Relaxed surfaces of Ga2ZnTeSb2 (Imm2)

Miller indices refer to the conventional cell with roughly a = 4.3 Å, b = 13.0 Å, c = 6.1 Å. A slab's termination, or an adsorbate's site, needn't be the most stable one. Unless it was free, the lattice is the bulk crystal's, which may come from another functional.

A (010) slab (4 Ga, 4 Sb, 2 Te and 2 Zn atoms), relaxed in r2SCAN with the first 4 atoms held:
12
Lattice="4.3272 0 0 0 6.1383 0 0 0 25.1692" pbc="T T F"
Te 0 1.53 11.511
Zn 2.164 3.124 11.511
Sb 2.164 4.63 13.658
Ga 0 0.005 13.754
Sb 0 1.432 6.934
Ga 2.164 2.722 7.686
Ga 0 0.039 9.2
Sb 2.164 4.674 9.395
Ga 2.164 3.125 15.842
Sb 0 1.6 15.865
Zn 0 5.743 17.501
Te 2.164 4.444 18.179

A (010) slab (8 Ga, 8 Sb, 4 Te and 4 Zn atoms), relaxed in r2SCAN:
24
Lattice="4.3272 0 0 0 12.2766 0 0 0 27.3156" pbc="T T F"
Te 0 1.435 6.997
Zn 2.164 2.646 7.68
Sb 2.164 10.713 9.017
Sb 2.164 4.706 9.28
Ga 0 12.223 9.309
Ga 0 6.041 9.853
Ga 2.164 9.458 11.305
Sb 0 1.574 11.44
Ga 2.164 3.073 11.453
Sb 0 7.923 11.594
Zn 0 0.179 13.658
Te 2.164 4.681 13.658
Zn 0 6.274 13.658
Te 2.164 10.862 13.658
Sb 0 7.923 15.722
Sb 0 1.574 15.875
Ga 2.164 3.073 15.863
Ga 2.164 9.458 16.01
Ga 0 6.041 17.462
Sb 2.164 4.706 18.036
Ga 0 12.223 18.006
Sb 2.164 10.713 18.299
Zn 2.164 2.646 19.636
Te 0 1.435 20.319

A (132) slab (10 Ga, 10 Sb, 5 Te and 5 Zn atoms), relaxed in r2SCAN with the first 6 atoms held:
30
Lattice="7.5221 0 0 0.0153 10.6102 0 0 0 23.0262" pbc="T T F"
Te 0.006 2.655 11.506
Ga 2.571 3.534 11.548
Sb 2.483 6.174 11.515
Ga 4.962 7.071 11.478
Sb 5.041 9.711 11.541
Zn 7.515 10.579 11.548
Sb 7.343 2.806 6.892
Te 2.457 6.266 7.007
Sb 4.826 9.826 6.958
Ga 7.098 0.335 7.657
Zn 2.12 3.717 7.675
Ga 4.719 7.332 7.743
Ga 6.241 3.484 9.211
Zn 1.299 7.008 9.304
Te 1.265 9.717 9.327
Ga 3.844 10.601 9.336
Sb 3.746 2.632 9.362
Sb 6.334 6.139 9.392
Sb 1.281 9.649 13.636
Ga 3.712 0.014 13.671
Sb 3.793 2.65 13.721
Te 6.305 6.149 13.659
Zn 6.313 3.442 13.843
Ga 1.381 6.992 13.811
Ga 7.286 0.327 15.316
Zn 4.572 7.226 15.325
Ga 2.112 3.742 15.412
Te 4.976 9.789 15.915
Sb 7.35 2.754 16.202
Sb 2.321 6.257 16.163

A (100) slab (10 Ga, 10 Sb, 5 Te and 5 Zn atoms), relaxed in r2SCAN:
30
Lattice="6.1383 0 0 0 13.0356 0 0 0 22.9343" pbc="T T F"
Sb 1.698 2.182 6.853
Sb 1.698 10.854 6.853
Te 1.467 6.518 7.02
Zn 0.422 0 7.573
Ga 0.318 4.21 7.686
Ga 0.318 8.826 7.686
Ga 2.905 2.204 9.221
Zn 2.984 6.518 9.241
Ga 2.905 10.832 9.221
Te 4.499 0 9.277
Sb 4.46 4.357 9.337
Sb 4.46 8.679 9.337
Zn 6.048 0 11.467
Sb 1.463 2.131 11.467
Ga 6.039 4.267 11.467
Te 1.427 6.518 11.467
Ga 6.039 8.768 11.467
Sb 1.463 10.904 11.467
Sb 4.46 4.357 13.597
Sb 4.46 8.679 13.597
Te 4.499 0 13.658
Ga 2.905 2.204 13.713
Zn 2.984 6.518 13.693
Ga 2.905 10.832 13.713
Ga 0.318 4.21 15.248
Ga 0.318 8.826 15.248
Zn 0.422 0 15.361
Te 1.467 6.518 15.915
Sb 1.698 2.182 16.082
Sb 1.698 10.854 16.082

A (011) slab (6 Ga, 6 Sb, 3 Te and 3 Zn atoms), relaxed in r2SCAN with the first 6 atoms held:
18
Lattice="4.3272 0 0 2.1636 7.2042 0 0 0 29.4985" pbc="T T F"
Zn 4.327 2.638 12.693
Sb 4.327 5.222 13.142
Ga 2.164 5.953 14.47
Sb 4.327 1.338 14.971
Ga 2.164 1.896 16.381
Te 2.164 4.574 16.805
Sb 4.327 2.958 7.153
Zn 4.327 0.586 7.92
Ga 2.164 3.265 8.696
Sb 2.164 5.831 9.512
Ga 4.327 6.537 10.877
Te 2.164 2.011 11.18
Zn 4.327 5.278 18.247
Sb 2.164 0.657 18.7
Ga 4.327 1.244 20.11
Sb 4.327 3.889 20.526
Ga 2.164 5.048 21.422
Te 4.327 0.13 22.471
